Relaxed crystal structures

KHTeOF4 (P21), relaxed in r2SCAN+rVV10:
{"group": "P2_1", "cell": {"a": 4.923, "b": 6.708, "c": 7.433, "beta": 105.42}, "sites": [["K", "2a", 0.1655, 0, 0.2913], ["H", "2a", 0.2522, 0.4635, 0.3752], ["Te", "2a", 0.4413, 0.9355, 0.8317], ["O", "2a", 0.432, 0.3944, 0.3873], ["F", "2a", 0.0844, 0.0258, 0.634], ["F", "2a", 0.1733, 0.3367, 0.0375], ["F", "2a", 0.3375, 0.6462, 0.7784], ["F", "2a", 0.3962, 0.7063, 0.1737]]}

KHBOF3 (P21), relaxed in r2SCAN+rVV10:
{"group": "P2_1", "cell": {"a": 4.83, "b": 5.101, "c": 7.178, "beta": 111.33}, "sites": [["K", "2a", 0.3412, 0.25, 0.7413], ["B", "2a", 0.182, 0.2759, 0.249], ["O", "2a", 0.9356, 0.3002, 0.0632], ["H", "2a", 0.9671, 0.4625, 1.0022], ["F", "2a", 0.4531, 0.2532, 0.2131], ["F", "2a", 0.1484, 0.0482, 0.3489], ["F", "2a", 0.2111, 0.4944, 0.3755]]}

(H3O)KBeF4 (P3), relaxed in r2SCAN+rVV10:
{"group": "P3", "cell": {"a": 5.323, "c": 4.514}, "sites": [["K", "1c", "2/3", "1/3", 0.5], ["Be", "1a", 0, 0, 0.0905], ["F", "1a", 0, 0, 0.4236], ["F", "3d", 0.314, 0.2136, -0.0224], ["O", "1b", "1/3", "2/3", 0.1061], ["H", "3d", 0.3364, 0.484, 0.0376]]}

KSiF5·H2O (Cmme), relaxed in r2SCAN+rVV10:
{"group": "Cmme", "cell": {"a": 8.345, "b": 7.853, "c": 6.964}, "sites": [["K", "4a", 0.25, 0, 0], ["Si", "4g", 0, 0.25, 0.2666], ["F", "4g", 0, 0.25, 0.0232], ["F", "8m", 0, 0.4664, 0.2736], ["F", "8n", 0.2002, 0.25, 0.2623], ["O", "4g", 0, 0.25, 0.5253], ["H", "8m", 0, 0.3539, 0.6028]]}

KHPOF5 (P21), relaxed in r2SCAN+rVV10:
{"group": "P2_1", "cell": {"a": 6.844, "b": 5.295, "c": 8.038, "beta": 110.89}, "sites": [["K", "2a", 0.7923, 0.25, 0.0776], ["P", "2a", 0.3454, 0.2498, 0.218], ["F", "2a", 0.2286, 0.2506, -0.0029], ["F", "2a", 0.5013, 0.4681, 0.192], ["F", "2a", 0.5003, 0.0315, 0.1915], ["F", "2a", 0.1786, 0.4687, 0.2213], ["F", "2a", 0.1793, 0.031, 0.2211], ["O", "2a", 0.4581, 0.2417, 0.432], ["H", "2a", 0.4887, 0.411, 0.4832]]}

KSiF5·H2O (Cm), relaxed in r2SCAN+rVV10:
{"group": "Cm", "cell": {"a": 6.278, "b": 6.814, "c": 5.266, "beta": 106.72}, "sites": [["K", "2a", 0.52, 0, 0.49], ["Si", "2a", -0.0273, 0, 0.0382], ["O", "2a", 0.25, 0, 0.9734], ["F", "2a", 0.7189, 0, 0.0691], ["F", "4b", 0.0701, 0.172, 0.2646], ["F", "4b", 0.8973, 0.1778, 0.7971], ["H", "4b", 0.3017, 0.12, 0.905]]}

KHPO3F (P21), relaxed in r2SCAN+rVV10:
{"group": "P2_1", "cell": {"a": 4.725, "b": 5.486, "c": 7.238, "beta": 93.92}, "sites": [["K", "2a", 0.2422, 0.25, 0.1865], ["H", "2a", 0.9042, 0.2419, 0.5735], ["P", "2a", 0.319, 0.2245, 0.7167], ["O", "2a", 0.1076, 0.2487, 0.5417], ["O", "2a", 0.6142, 0.2589, 0.6617], ["O", "2a", 0.2544, 0.02, 0.842], ["F", "2a", 0.2486, 0.4681, 0.8286]]}
